Relaxed structures: Pnma Pd3B(110) on P63/mmc Ru(10-11)

2 cells of Pd3B(110) on 7 of Ru(10-11), with [001] along [10-1-2]; the film is strained by +0.8% and +0.3% in the plane and −0.4% along its normal. The learned potential PET-MAD placed the film on the substrate, for up to three pairs of terminations. DFT then relaxed up to 6 Å on each side of the interface, with the rest of the substrate held and the rest of the film rigid, and the same atoms of each slab alone.

The interface (24 B, 72 Pd and 84 Ru atoms), relaxed in r2SCAN+rVV10:
180
Lattice="0 9.7305 0 -9.4471 -4.8653 0 0 0 38.4" pbc="T T F"
Ru -6.749 -0.173 6.882
Ru -4.05 -0.173 6.882
Ru -1.351 -0.173 6.882
Ru -8.099 4.692 6.882
Ru -5.4 4.692 6.882
Ru -2.7 4.692 6.882
Ru -0.001 4.692 6.882
Ru -8.098 -2.393 7.166
Ru -5.398 -2.393 7.166
Ru -6.748 2.472 7.166
Ru -4.049 2.472 7.166
Ru -1.35 2.472 7.166
Ru -2.699 7.337 7.166
Ru 0 7.337 7.166
Ru -8.1 0.918 8.838
Ru -5.4 0.918 8.838
Ru -2.701 0.918 8.838
Ru -0.002 0.918 8.838
Ru -6.75 5.783 8.838
Ru -4.051 5.783 8.838
Ru -1.352 5.783 8.838
Ru -6.748 -1.321 9.142
Ru -4.049 -1.321 9.142
Ru -8.098 3.544 9.142
Ru -5.399 3.544 9.142
Ru -2.7 3.544 9.142
Ru 0 3.544 9.142
Ru -1.35 8.409 9.142
Ru -8.098 -2.809 10.891
Ru -6.749 2.057 10.891
Ru -4.049 2.057 10.891
Ru -1.35 2.057 10.891
Ru -5.399 6.922 10.891
Ru -2.7 6.922 10.891
Ru -0.001 6.922 10.891
Ru -8.098 -0.189 11.228
Ru -5.399 -0.188 11.228
Ru -2.7 -0.189 11.228
Ru -6.748 4.677 11.228
Ru -4.049 4.677 11.228
Ru -1.35 4.677 11.228
Ru -0.001 9.542 11.228
Ru -6.746 -1.673 12.912
Ru -4.044 -1.676 12.939
Ru -8.105 3.18 12.915
Ru -5.391 3.196 12.927
Ru -2.695 3.184 12.934
Ru -0.007 3.18 12.927
Ru -1.351 8.049 12.919
Ru -6.735 0.944 13.25
Ru -8.105 -3.927 13.256
Ru -4.04 0.946 13.265
Ru -1.364 0.932 13.275
Ru -5.396 5.816 13.259
Ru -2.703 5.792 13.271
Ru -0.024 5.797 13.262
Ru -8.094 -0.527 14.935
Ru -6.739 4.331 14.945
Ru -5.394 -0.512 14.98
Ru -2.7 -0.537 15.013
Ru -4.047 4.331 15.012
Ru -1.357 4.324 15.02
Ru -0.022 9.206 14.985
Ru -6.772 -2.801 15.286
Ru -8.107 2.084 15.306
Ru -5.397 2.091 15.327
Ru -0.013 2.081 15.335
Ru -1.355 6.942 15.311
Ru -4.049 6.959 15.339
Ru -2.687 2.083 15.377
Ru -6.758 0.593 16.967
Ru -4.031 0.566 17.038
Ru -8.106 5.415 17.013
Ru -5.432 5.442 16.96
Ru -0.003 5.424 17.002
Ru -2.675 5.47 17.016
Ru -1.34 0.528 17.078
Ru -5.495 -1.669 17.241
Ru -8.104 -1.63 17.232
Ru -6.746 3.174 17.2
Ru -9.446 3.14 17.256
Ru -1.349 3.167 17.388
Ru -3.963 3.267 17.386
Ru -2.69 8.055 17.445
B -1.309 6.584 18.344
B -0.006 1.75 18.361
B -4.336 -0.835 18.86
Pd -5.131 1.749 19.133
Pd -4.4 6.679 19.141
Pd -7.931 1.942 19.23
Pd -7.47 -3.002 19.349
Pd -6.236 4.414 19.331
Pd -9.249 -0.52 19.444
Pd -6.461 -0.537 19.381
Pd -9.232 4.44 19.455
Pd -2.529 4.646 19.532
Pd -2.654 0.177 19.573
B -4.359 3.635 19.691
Pd -0.885 6.796 20.415
Pd -0.564 1.984 20.502
B -8.147 -1.683 20.908
B -8.369 3.152 20.936
Pd -3.237 2.575 21.185
Pd -3.259 7.683 21.296
Pd -4.815 0.218 21.417
Pd -4.593 5.038 21.401
Pd -6.06 -2.273 21.498
Pd -6.239 2.67 21.451
Pd -7.743 0.327 21.611
Pd -7.656 5.144 21.625
B -2.586 5.738 21.638
B -2.78 0.589 21.762
Pd -0.967 -0.476 21.938
Pd -1.002 4.364 21.955
Pd -8.414 -2.234 22.91
Pd -8.489 2.635 22.941
B -6.586 1.379 23.116
B -6.566 6.238 23.14
Pd -1.625 1.842 23.356
Pd -1.655 6.684 23.398
Pd -3.169 -0.494 23.601
Pd -4.545 1.917 23.604
Pd -3.159 4.316 23.589
Pd -4.508 6.759 23.646
Pd -6.105 -0.609 23.78
Pd -6.086 4.257 23.774
B -1.153 3.788 24.075
B -1.153 8.654 24.075
Pd -8.802 0.198 24.205
Pd -8.802 5.063 24.205
Pd -6.767 -2.952 25.164
Pd -6.767 1.913 25.164
B -4.964 -1.679 25.297
B -4.964 3.186 25.297
Pd -0.022 2.71 25.62
Pd -0.022 7.576 25.62
Pd -1.578 0.199 25.783
Pd -2.924 2.633 25.798
Pd -1.578 5.065 25.783
Pd -2.924 7.498 25.798
Pd -4.484 0.295 25.964
Pd -4.484 5.16 25.964
B -8.983 -4.12 26.265
B -8.983 0.745 26.265
Pd -7.238 -0.521 26.418
Pd -7.238 4.344 26.418
Pd -5.175 -2.257 27.326
Pd -5.175 2.608 27.326
B -3.354 1.409 27.526
B -3.354 6.274 27.526
Pd -7.851 -2.989 27.817
Pd -7.851 1.876 27.817
Pd -9.436 -0.45 28.005
Pd -1.339 1.96 28.044
Pd -9.436 4.415 28.005
Pd -1.339 6.825 28.044
Pd -2.887 -0.574 28.176
Pd -2.887 4.292 28.176
Pd -5.608 0.144 28.481
Pd -5.608 5.009 28.481
B -7.495 -1.031 28.635
B -7.495 3.834 28.635
Pd -3.655 1.965 29.566
B -1.58 3.365 29.649
Pd -3.655 6.83 29.566
B -1.58 8.23 29.649
Pd -6.216 -2.053 30.108
Pd -6.216 2.812 30.108
Pd -9.054 -2.071 30.175
Pd -9.054 2.795 30.175
Pd -7.655 0.357 30.253
Pd -7.655 5.223 30.253
Pd -1.237 0.398 30.375
B -5.559 0.876 30.373
Pd -1.237 5.264 30.375
B -5.559 5.741 30.373
Pd -4.056 -0.393 30.792
Pd -4.056 4.472 30.792
Pd -2.001 2.778 31.54
Pd -2.001 7.643 31.54

The strained slab of Pnma Pd3B(110) alone (24 B and 72 Pd atoms), relaxed in r2SCAN+rVV10:
96
Lattice="0 9.7305 0 -9.4471 -4.8653 0 0 0 25.6" pbc="T T F"
Pd -4.874 1.797 6.609
Pd -4.874 6.662 6.609
Pd -7.87 -3.194 6.707
Pd -9.348 -0.915 6.743
Pd -6.405 -0.706 6.684
B -0.393 0.976 6.707
Pd -7.87 1.671 6.707
Pd -9.348 3.95 6.743
Pd -6.405 4.159 6.684
B -0.393 5.841 6.707
B -4.485 -1.177 7.233
Pd -2.532 0.195 7.244
B -4.485 3.688 7.233
Pd -2.532 5.06 7.244
B -8.15 -1.797 8.339
B -8.15 3.069 8.339
Pd -0.652 1.942 8.369
Pd -0.652 6.807 8.369
Pd -3.245 2.731 8.691
Pd -3.245 7.597 8.691
Pd -4.804 0.161 8.84
Pd -4.804 5.026 8.84
Pd -6.18 -2.297 8.912
Pd -6.18 2.568 8.912
Pd -7.762 0.192 9.04
Pd -7.762 5.057 9.04
B -2.795 0.729 9.32
B -2.795 5.594 9.32
Pd -0.993 -0.501 9.528
Pd -0.993 4.364 9.528
Pd -8.405 -2.264 10.447
Pd -8.405 2.602 10.447
B -6.614 1.322 10.595
B -6.614 6.188 10.595
Pd -1.685 1.809 10.939
Pd -1.685 6.674 10.939
Pd -3.226 -0.55 11.07
Pd -4.563 1.877 11.099
Pd -3.226 4.315 11.07
Pd -4.563 6.743 11.099
Pd -6.132 -0.635 11.252
Pd -6.132 4.231 11.252
B -1.17 3.778 11.571
B -1.17 8.644 11.571
Pd -8.819 0.187 11.701
Pd -8.819 5.053 11.701
Pd -6.785 -2.963 12.659
Pd -6.785 1.903 12.659
B -4.981 -1.689 12.793
B -4.981 3.176 12.793
Pd -0.039 2.7 13.116
Pd -0.039 7.566 13.116
Pd -1.595 0.189 13.279
Pd -2.941 2.623 13.293
Pd -1.595 5.055 13.279
Pd -2.941 7.488 13.293
Pd -4.501 0.284 13.459
Pd -4.501 5.15 13.459
B -9.001 -4.13 13.761
B -9.001 0.735 13.761
Pd -7.255 -0.531 13.914
Pd -7.255 4.334 13.914
Pd -5.192 -2.268 14.822
Pd -5.192 2.598 14.822
B -3.371 1.399 15.022
B -3.371 6.264 15.022
Pd -7.869 -2.999 15.312
Pd -7.869 1.866 15.312
Pd -1.356 1.95 15.539
Pd -0.007 4.405 15.5
Pd -1.356 6.815 15.539
Pd -0.007 9.27 15.5
Pd -2.905 -0.584 15.671
Pd -2.905 4.282 15.671
Pd -5.625 0.134 15.976
Pd -5.625 4.999 15.976
B -7.512 -1.041 16.131
B -7.512 3.824 16.131
Pd -3.672 1.955 17.061
B -1.597 3.355 17.145
Pd -3.672 6.82 17.061
B -1.597 8.22 17.145
Pd -6.233 -2.063 17.603
Pd -6.233 2.802 17.603
Pd -9.071 -2.081 17.671
Pd -7.672 0.347 17.748
Pd -9.071 2.785 17.671
Pd -7.672 5.213 17.748
Pd -1.255 0.388 17.87
B -5.576 0.866 17.869
Pd -1.255 5.254 17.87
B -5.576 5.731 17.869
Pd -4.074 -0.403 18.287
Pd -4.074 4.462 18.287
Pd -2.018 2.768 19.036
Pd -2.018 7.633 19.036

The interface (24 B, 72 Pd and 84 Ru atoms), relaxed in r2SCAN+rVV10:
180
Lattice="0 9.7305 0 -9.4471 -4.8653 0 0 0 38.4" pbc="T T F"
Ru -6.749 -0.173 7.117
Ru -4.05 -0.173 7.117
Ru -1.351 -0.173 7.117
Ru -8.099 4.692 7.117
Ru -5.4 4.692 7.117
Ru -2.7 4.692 7.117
Ru -0.001 4.692 7.117
Ru -8.098 -2.393 7.401
Ru -5.398 -2.393 7.401
Ru -6.748 2.472 7.401
Ru -4.049 2.472 7.401
Ru -1.35 2.472 7.401
Ru -2.699 7.337 7.401
Ru 0 7.337 7.401
Ru -8.1 0.918 9.073
Ru -5.4 0.918 9.073
Ru -2.701 0.918 9.073
Ru -0.002 0.918 9.073
Ru -6.75 5.783 9.073
Ru -4.051 5.783 9.073
Ru -1.352 5.783 9.073
Ru -6.748 -1.321 9.377
Ru -4.049 -1.321 9.377
Ru -8.098 3.544 9.377
Ru -5.399 3.544 9.377
Ru -2.7 3.544 9.377
Ru 0 3.544 9.377
Ru -1.35 8.409 9.377
Ru -8.098 -2.809 11.126
Ru -6.749 2.057 11.126
Ru -4.049 2.057 11.126
Ru -1.35 2.057 11.126
Ru -5.399 6.922 11.126
Ru -2.7 6.922 11.126
Ru -0.001 6.922 11.126
Ru -8.098 -0.189 11.463
Ru -5.399 -0.188 11.463
Ru -2.7 -0.189 11.463
Ru -6.748 4.677 11.463
Ru -4.049 4.677 11.463
Ru -1.35 4.677 11.463
Ru -0.001 9.542 11.463
Ru -9.446 -1.686 13.151
Ru -6.746 -1.681 13.158
Ru -4.046 -1.686 13.163
Ru -8.095 3.19 13.159
Ru -5.394 3.187 13.16
Ru -2.695 3.183 13.16
Ru -1.348 8.049 13.163
Ru -8.097 -3.923 13.492
Ru -6.748 0.947 13.493
Ru -4.049 0.938 13.497
Ru -1.355 0.931 13.501
Ru -5.391 5.807 13.501
Ru -2.7 5.805 13.502
Ru -0.003 5.808 13.496
Ru -8.091 -0.534 15.2
Ru -5.411 -0.536 15.22
Ru -2.695 -0.529 15.241
Ru -6.754 4.35 15.203
Ru -4.045 4.323 15.231
Ru -1.337 4.343 15.197
Ru -0.003 9.216 15.214
Ru -9.441 -2.794 15.545
Ru -6.74 -2.778 15.579
Ru -8.096 2.085 15.575
Ru -5.412 2.1 15.562
Ru -2.694 2.098 15.577
Ru -1.339 6.944 15.566
Ru -4.049 6.954 15.588
Ru -4.087 0.557 17.124
Ru -6.743 0.543 17.243
Ru -5.39 5.401 17.235
Ru -2.651 5.387 17.19
Ru -9.437 0.57 17.285
Ru -1.376 0.55 17.26
Ru -8.096 5.446 17.254
Ru -8.077 -1.678 17.474
Ru -6.81 3.217 17.475
Ru -1.287 3.167 17.527
Ru -0.015 8.118 17.527
Ru -5.338 -1.657 17.564
Ru -4.056 3.17 17.619
Ru -2.7 8.035 17.657
B -1.356 6.675 18.606
Pd -3.834 6.068 19.3
Pd -3.213 1.143 19.352
B -1.972 2.725 19.432
Pd -9.316 -3.004 19.507
Pd -6.49 -2.976 19.461
Pd -5.91 1.929 19.521
Pd -7.67 -0.472 19.694
Pd -8.887 1.903 19.723
Pd -7.639 4.31 19.687
Pd -1.117 -0.573 19.824
Pd -1.232 4.67 19.773
Pd -4.09 -1.181 20.167
B -5.649 4.96 20.181
B -5.779 0.05 20.302
Pd -3.868 3.657 20.367
Pd -1.889 6.864 21.186
B -0.157 0.642 21.372
Pd -1.788 2.016 21.436
B -0.113 5.627 21.428
Pd -4.547 1.112 21.803
Pd -4.648 6.037 21.834
Pd -7.588 -3.659 21.871
Pd -6.158 -1.277 21.919
Pd -7.444 1.205 21.927
Pd -6.12 3.653 21.891
Pd -9.066 -1.25 22.017
Pd -9.021 3.55 22.059
B -4.056 -1.717 22.325
Pd -2.3 -0.484 22.465
B -4.101 3.088 22.454
Pd -2.321 4.455 22.53
Pd -0.247 1.203 23.522
Pd -0.257 6.104 23.471
B -7.935 -2.382 23.596
B -7.894 2.473 23.63
Pd -2.941 6.919 23.917
Pd -2.943 2.048 23.97
Pd -5.894 -2.927 24.135
Pd -4.503 -0.503 24.093
Pd -5.861 1.937 24.126
Pd -4.526 4.386 24.116
Pd -7.43 -0.41 24.276
Pd -7.43 4.455 24.276
B -2.483 0.066 24.599
B -2.483 4.932 24.599
Pd -0.685 3.657 24.729
Pd -0.685 8.523 24.729
Pd -8.097 -2.923 25.688
Pd -8.097 1.942 25.688
B -6.294 0.668 25.822
B -6.294 5.534 25.822
Pd -1.352 1.145 26.145
Pd -1.352 6.01 26.145
Pd -2.908 -1.21 26.308
Pd -4.254 1.222 26.322
Pd -2.908 3.655 26.308
Pd -4.254 6.087 26.322
Pd -5.801 -1.3 26.456
Pd -5.801 3.565 26.456
B -0.877 3.117 26.794
B -0.877 7.983 26.794
Pd -8.547 -0.493 26.929
Pd -8.547 4.373 26.929
Pd -6.483 1.231 27.877
Pd -6.483 6.096 27.877
B -4.706 2.435 28.089
B -4.706 7.301 28.089
Pd -9.194 -2.875 28.36
Pd -9.194 1.99 28.36
Pd -1.306 -0.52 28.522
Pd -2.667 1.927 28.518
Pd -1.306 4.345 28.522
Pd -2.667 6.792 28.518
Pd -4.239 -0.444 28.666
Pd -4.239 4.421 28.666
Pd -6.925 -1.194 29.017
Pd -6.925 3.672 29.017
B -8.764 0.027 29.052
B -8.764 4.892 29.052
B -3.041 0.632 30.203
Pd -4.834 1.834 30.184
B -3.041 5.497 30.203
Pd -4.834 6.699 30.184
Pd -7.561 -3.75 30.599
Pd -7.561 1.115 30.599
Pd -9.08 -1.254 30.736
Pd -1.112 1.166 30.706
Pd -9.08 3.612 30.736
Pd -1.112 6.031 30.706
Pd -2.698 -1.254 30.848
Pd -2.698 3.611 30.848
B -7.055 -1.793 30.955
B -7.055 3.072 30.955
Pd -5.473 -0.637 31.292
Pd -5.473 4.229 31.292

The strained slab of Pnma Pd3B(110) alone (24 B and 72 Pd atoms), relaxed in r2SCAN+rVV10:
96
Lattice="0 9.7305 0 -9.4471 -4.8653 0 0 0 25.6" pbc="T T F"
Pd -3.318 1.378 6.719
Pd -3.317 6.245 6.717
B -1.692 2.486 7.003
B -1.685 7.344 7
Pd -6.107 -2.893 7.169
Pd -6.107 1.972 7.17
Pd -9.13 -2.884 7.27
Pd -7.672 -0.435 7.303
Pd -9.125 1.981 7.272
Pd -7.673 4.432 7.303
Pd -1.229 -0.403 7.402
Pd -1.228 4.467 7.401
Pd -3.951 -1.107 7.84
B -5.733 0.083 7.787
Pd -3.949 3.76 7.839
B -5.734 4.949 7.788
B -0.029 0.709 8.959
Pd -1.855 1.933 8.956
B -0.029 5.574 8.961
Pd -1.854 6.799 8.955
Pd -4.551 1.182 9.339
Pd -4.551 6.048 9.338
Pd -7.484 -3.619 9.505
Pd -6.123 -1.192 9.474
Pd -7.484 1.246 9.506
Pd -6.122 3.674 9.473
Pd -9.053 -1.257 9.646
Pd -9.052 3.608 9.647
B -4.098 -1.706 9.968
B -4.097 3.159 9.967
Pd -2.314 -0.492 10.128
Pd -2.314 4.374 10.128
Pd -0.245 1.22 11.073
Pd -0.245 6.085 11.073
B -7.92 -2.387 11.213
B -7.92 2.478 11.213
Pd -2.959 2.04 11.543
Pd -2.959 6.905 11.543
Pd -5.872 -2.921 11.714
Pd -4.533 -0.473 11.688
Pd -5.872 1.944 11.714
Pd -4.533 4.392 11.687
Pd -7.428 -0.415 11.868
Pd -7.428 4.45 11.868
B -2.481 0.062 12.191
B -2.481 4.927 12.191
Pd -0.683 3.652 12.321
Pd -0.683 8.518 12.321
Pd -8.095 -2.928 13.28
Pd -8.095 1.937 13.28
B -6.292 0.664 13.414
B -6.292 5.529 13.414
Pd -1.35 1.14 13.737
Pd -1.35 6.005 13.737
Pd -2.905 -1.215 13.9
Pd -4.252 1.217 13.914
Pd -2.905 3.651 13.9
Pd -4.252 6.082 13.914
Pd -5.799 -1.305 14.048
Pd -5.799 3.56 14.048
B -0.875 3.113 14.386
B -0.875 7.978 14.386
Pd -8.545 -0.498 14.521
Pd -8.545 4.368 14.521
Pd -6.481 1.226 15.469
Pd -6.481 6.092 15.469
B -4.703 2.43 15.681
B -4.703 7.296 15.681
Pd -9.191 -2.88 15.951
Pd -9.191 1.985 15.951
Pd -1.303 -0.525 16.114
Pd -2.665 1.922 16.11
Pd -1.303 4.34 16.114
Pd -2.665 6.787 16.11
Pd -4.237 -0.449 16.258
Pd -4.237 4.416 16.258
Pd -6.923 -1.198 16.609
B -8.762 0.022 16.643
Pd -6.923 3.667 16.609
B -8.762 4.887 16.643
B -3.038 0.627 17.795
Pd -4.832 1.829 17.776
B -3.038 5.493 17.795
Pd -4.832 6.694 17.776
Pd -7.558 -3.755 18.191
Pd -7.558 1.11 18.191
Pd -9.077 -1.258 18.328
Pd -1.11 1.161 18.298
Pd -9.077 3.607 18.328
Pd -1.11 6.026 18.298
Pd -2.696 -1.259 18.44
Pd -2.696 3.606 18.44
B -7.053 -1.798 18.547
B -7.053 3.067 18.547
Pd -5.471 -0.641 18.884
Pd -5.471 4.224 18.884

The interface (24 B, 72 Pd and 84 Ru atoms), relaxed in r2SCAN+rVV10:
180
Lattice="0 9.7305 0 -9.4471 -4.8653 0 0 0 38.4" pbc="T T F"
Ru -6.749 -0.173 7.192
Ru -4.05 -0.173 7.192
Ru -1.351 -0.173 7.192
Ru -8.099 4.692 7.192
Ru -5.4 4.692 7.192
Ru -2.7 4.692 7.192
Ru -0.001 4.692 7.192
Ru -8.098 -2.393 7.476
Ru -5.398 -2.393 7.476
Ru -6.748 2.472 7.476
Ru -4.049 2.472 7.476
Ru -1.35 2.472 7.476
Ru -2.699 7.337 7.476
Ru 0 7.337 7.476
Ru -8.1 0.918 9.148
Ru -5.4 0.918 9.148
Ru -2.701 0.918 9.148
Ru -0.002 0.918 9.148
Ru -6.75 5.783 9.148
Ru -4.051 5.783 9.148
Ru -1.352 5.783 9.148
Ru -6.748 -1.321 9.453
Ru -4.049 -1.321 9.453
Ru -8.098 3.544 9.453
Ru -5.399 3.544 9.453
Ru -2.7 3.544 9.453
Ru 0 3.544 9.453
Ru -1.35 8.409 9.453
Ru -8.098 -2.809 11.202
Ru -6.749 2.057 11.202
Ru -4.049 2.057 11.202
Ru -1.35 2.057 11.202
Ru -5.399 6.922 11.202
Ru -2.7 6.922 11.202
Ru -0.001 6.922 11.202
Ru -8.098 -0.189 11.539
Ru -5.399 -0.188 11.539
Ru -2.7 -0.189 11.539
Ru -6.748 4.677 11.539
Ru -4.049 4.677 11.539
Ru -1.35 4.677 11.539
Ru -0.001 9.542 11.539
Ru -6.742 -1.683 13.222
Ru -4.041 -1.684 13.237
Ru -8.099 3.182 13.236
Ru -5.388 3.184 13.236
Ru -2.698 3.182 13.245
Ru -0.001 3.184 13.227
Ru -1.351 8.05 13.231
Ru -8.106 -3.929 13.565
Ru -4.04 0.936 13.578
Ru -1.36 0.938 13.578
Ru -6.735 0.955 13.571
Ru -5.395 5.795 13.571
Ru -2.695 5.802 13.577
Ru -0.021 5.806 13.573
Ru -8.099 -0.509 15.242
Ru -5.372 -0.553 15.284
Ru -2.693 -0.527 15.346
Ru -6.744 4.324 15.29
Ru -4.027 4.338 15.317
Ru -1.359 4.329 15.314
Ru -0.024 9.19 15.312
Ru -6.755 -2.78 15.598
Ru -8.106 2.099 15.644
Ru -5.372 2.084 15.642
Ru -0.004 2.082 15.622
Ru -4.024 6.946 15.64
Ru -1.341 6.934 15.624
Ru -2.68 2.083 15.679
Ru -6.707 0.543 17.215
Ru -5.409 5.467 17.199
Ru -4.061 0.544 17.342
Ru -8.108 5.376 17.257
Ru -0.003 5.434 17.313
Ru -1.346 0.56 17.358
Ru -2.683 5.4 17.356
Ru -8.13 -1.619 17.477
Ru -5.388 -1.701 17.617
Ru -6.673 3.231 17.601
Ru -1.287 3.179 17.636
Ru -2.677 8.02 17.663
Ru -0.043 8.054 17.665
Ru -4.065 3.197 17.752
Pd -7.898 1.644 19.215
Pd -7.171 -3.034 19.269
B -3.819 -0.848 19.261
Pd -5.747 -0.056 19.626
Pd -5.433 4.767 19.603
Pd -8.792 -0.799 19.845
Pd -3.241 1.426 19.79
Pd -0.474 1.667 19.818
Pd -8.209 4.224 19.803
Pd -0.989 6.396 19.787
Pd -1.637 -0.763 19.918
Pd -2.279 4.072 19.863
B -4.167 3.225 19.994
Pd -3.668 6.758 19.96
Pd -5.934 2.434 20.779
B -8.201 -3.767 20.94
B -8.558 0.923 20.991
Pd -6.014 -2.163 21.297
Pd -3.888 -0.594 21.567
B -2.543 5.672 21.603
B -2.203 0.575 21.66
Pd -4.051 4.215 21.869
Pd -6.914 0.279 22.123
Pd -0.243 0.13 22.23
Pd -8.378 2.603 22.196
Pd -6.752 5.023 22.163
Pd -0.554 4.987 22.204
Pd -8.545 -2.222 22.276
Pd -1.907 2.525 22.327
Pd -1.789 7.504 22.365
B -6.329 2.982 22.794
Pd -4.486 1.707 22.953
Pd -4.335 6.619 22.987
B -6.679 -1.578 23.111
Pd -2.416 0.039 23.857
B -0.741 3.629 23.987
Pd -2.478 4.881 23.97
B -0.661 8.514 23.998
Pd -5.132 -0.766 24.286
Pd -5.21 4.082 24.367
Pd -6.745 -3.114 24.495
Pd -8.092 -0.679 24.51
Pd -6.745 1.752 24.495
Pd -8.092 4.186 24.51
Pd -0.203 1.675 24.674
Pd -0.203 6.54 24.674
B -4.703 1.198 24.997
B -4.703 6.064 24.997
Pd -2.905 2.473 25.126
Pd -2.905 7.338 25.126
Pd -0.87 4.188 26.085
Pd -0.87 9.053 26.085
B -8.514 -4.269 26.218
B -8.514 0.596 26.218
Pd -3.583 0.142 26.539
Pd -3.583 5.008 26.539
Pd -5.137 -2.382 26.704
Pd -6.475 0.04 26.718
Pd -5.137 2.484 26.704
Pd -6.475 4.905 26.718
Pd -8.008 -2.313 26.855
Pd -8.008 2.553 26.855
B -3.082 3.046 27.157
B -3.082 7.911 27.157
Pd -1.32 1.769 27.338
Pd -1.32 6.634 27.338
Pd -8.711 0.005 28.26
Pd -8.711 4.87 28.26
B -6.938 -1.219 28.507
B -6.938 3.646 28.507
Pd -1.958 -0.683 28.718
Pd -1.958 4.182 28.718
Pd -3.524 1.833 28.893
Pd -3.524 6.698 28.893
Pd -4.923 -0.649 28.958
Pd -4.923 4.217 28.958
Pd -6.478 -3.231 29.123
Pd -6.478 1.635 29.123
Pd -9.096 -2.442 29.384
Pd -9.096 2.423 29.384
B -1.575 1.284 29.51
B -1.575 6.149 29.51
B -5.024 0.859 30.416
B -5.024 5.724 30.416
Pd -7.219 -0.762 30.574
Pd -7.219 4.103 30.574
B -9.204 -1.463 31.084
Pd -3.203 0.27 31.094
Pd -0.339 0.419 31.058
Pd -1.766 2.757 31.101
B -9.204 3.402 31.084
Pd -3.203 5.135 31.094
Pd -0.339 5.284 31.058
Pd -1.766 7.622 31.101
Pd -4.796 -2.185 31.222
Pd -4.796 2.681 31.222

The strained slab of Pnma Pd3B(110) alone (24 B and 72 Pd atoms), relaxed in r2SCAN+rVV10:
96
Lattice="0 9.7305 0 -9.4471 -4.8653 0 0 0 25.6" pbc="T T F"
Pd -7.636 -3.235 6.516
Pd -7.636 1.63 6.516
Pd -5.56 -0.082 7.312
Pd -5.56 4.783 7.312
B -4.04 -1.328 7.678
Pd -8.389 -0.831 7.739
B -4.04 3.538 7.678
Pd -8.389 4.034 7.739
Pd -1.97 -0.811 7.86
Pd -0.565 1.616 7.94
Pd -1.97 4.054 7.86
Pd -0.565 6.481 7.94
Pd -3.433 1.596 8.004
Pd -3.433 6.461 8.004
B -7.991 -3.78 8.409
B -7.991 1.085 8.409
Pd -6.028 -2.439 8.531
Pd -6.028 2.426 8.531
B -2.197 0.525 9.533
B -2.197 5.391 9.533
Pd -4.057 -0.644 9.599
Pd -4.057 4.221 9.599
Pd -6.769 0.091 9.936
Pd -6.769 4.956 9.936
Pd -8.315 -2.443 10.061
Pd -0.225 -0.035 10.101
Pd -8.315 2.423 10.061
Pd -0.225 4.83 10.101
Pd -1.811 2.504 10.271
Pd -1.811 7.369 10.271
B -6.297 -1.891 10.591
B -6.297 2.974 10.591
Pd -4.484 1.761 10.766
Pd -4.484 6.626 10.766
Pd -2.427 0.023 11.692
Pd -2.427 4.888 11.692
B -0.67 3.616 11.817
B -0.67 8.481 11.817
Pd -5.173 -0.795 12.162
Pd -5.173 4.071 12.162
Pd -6.722 -3.141 12.302
Pd -8.069 -0.706 12.317
Pd -6.722 1.724 12.302
Pd -8.069 4.159 12.317
Pd -0.18 1.648 12.48
Pd -0.18 6.513 12.48
B -4.68 1.171 12.803
B -4.68 6.036 12.803
Pd -2.882 2.445 12.933
Pd -2.882 7.311 12.933
Pd -0.848 4.161 13.892
Pd -0.848 9.026 13.892
B -8.492 -4.296 14.025
B -8.492 0.569 14.025
Pd -3.56 0.115 14.346
Pd -3.56 4.98 14.346
Pd -5.114 -2.409 14.511
Pd -6.452 0.013 14.524
Pd -5.114 2.456 14.511
Pd -6.452 4.878 14.524
Pd -7.985 -2.34 14.662
Pd -7.985 2.525 14.662
B -3.059 3.018 14.963
B -3.059 7.883 14.963
Pd -1.297 1.741 15.145
Pd -1.297 6.607 15.145
Pd -8.688 -0.022 16.066
Pd -8.688 4.843 16.066
B -6.915 -1.246 16.313
B -6.915 3.619 16.313
Pd -1.935 -0.711 16.524
Pd -1.935 4.155 16.524
Pd -3.501 1.805 16.7
Pd -3.501 6.671 16.7
Pd -4.9 -0.676 16.765
Pd -4.9 4.189 16.765
Pd -6.455 -3.258 16.93
Pd -6.455 1.607 16.93
Pd -9.073 -2.47 17.191
Pd -9.073 2.396 17.191
B -1.552 1.256 17.317
B -1.552 6.121 17.317
B -5.002 0.832 18.222
B -5.002 5.697 18.222
Pd -7.196 -0.79 18.38
Pd -7.196 4.075 18.38
B -9.181 -1.491 18.89
Pd -3.18 0.243 18.901
Pd -0.316 0.391 18.865
Pd -1.743 2.73 18.907
B -9.181 3.375 18.89
Pd -3.18 5.108 18.901
Pd -0.316 5.257 18.865
Pd -1.743 7.595 18.907
Pd -4.773 -2.212 19.029
Pd -4.773 2.653 19.029
